Computed properties of Y3FeAl5 (P-62m)

Y3FeAl5 was derived from Y3NiIn5 (P-62m; itself a constructed crystal) by replacing Ni by Fe, then replacing In by Al.

VASP relaxed the cell in PBEsol, with PBE PAW potentials (Al, Fe, Y_sv), a 450 eV cutoff, Gaussian smearing of 0.1 eV. A copy was also relaxed with the hybrid HSE06 (our DFT code) and the machine-learned potential SevenNet-l3i5.

Computing times, on virtual CPUs of a shared AMD EPYC server
Method | k-points | One run
PBEsol (VASP) | 5×5×7 | not given
HISS (our DFT code) | 5×5×7 | 71 s on 6 CPUs
HSE06 (our DFT code) | 5×5×7 | 80 s on 6 CPUs
SevenNet-l3i5 | n/a | under 1 s on 1 CPU
PBEsol+DMFT (w2dynamics) | 8×6×6 | not given
One run is the wall time to compute the 9-atom cell from scratch, at fixed geometry with those k-points, plus any analysis of its bands, orbitals and charges, which differs between methods. DMFT's k-points and times are for primitive cells, which can have fewer atoms, and one run covers its bands and all the iterations of its loop.

The anisotropy is the energy with the spins across an axis, as a mean over such directions, less that with them along it. Here that axis is the crystal's main axis of symmetry. It is the spin-orbit part alone, with no dipolar or shape energy, for a perfectly ordered crystal at 0 K, from the magnetic force theorem on a finer k-mesh than the one listed (in the first method, 11×11×15). In tests on 17 metals, PBEsol gave the measured sign for 16, but came within a factor of two for only 10. HSE06 tends to make a metal's bands too wide and its moments too large, so a GGA is often nearer to measurement. Bulk Y3FeAl5 was computed with parallel spins. At its relaxed geometry under PBEsol, one antiparallel start ends about 45 meV per magnetic atom lower, so the moment, gap and stability given are not the ground state's.

The crystal is hexagonal, P-62m (No. 189), with a = 6.910 Å, c = 4.282 Å. Its sites are Fe 1a (0, 0, 0); Y 3f (0, 0.4033, 0); Al 2d (1/3, 2/3, 1/2), 3g (0, 0.7731, 1/2).

Property | Method and value
Formation energy (eV/atom) | PBEsol gives −0.438, SevenNet-l3i5 gives −0.459
Spin moment per atom (μB) | PBEsol gives 0.14, HSE06 gives 0.31
Volume per atom (Å³) | PBEsol gives 19.67, SevenNet-l3i5 gives 20.42
Magnetocrystalline anisotropy (positive for an easy axis), in meV/atom | PBEsol gives 0.037

It has no band gap in PBEsol, and the states at the Fermi level are mainly Fe d and Y d. It has none in HISS or HSE06 either. Dynamical mean-field theory (PBEsol+DMFT in w2dynamics; U = 6.6 eV and J = 0.82 eV on Fe d) describes the paramagnet at 600 K. Such results depend on U and J. The paramagnet is a metal whose quasiparticles are damped, so its mass enhancement is rough. It has a mass enhancement of 2.1 and unscreened d moments of up to 1.4 μB.

At 0 K, PBEsol in our DFT code finds no imaginary vibration at the zone centre.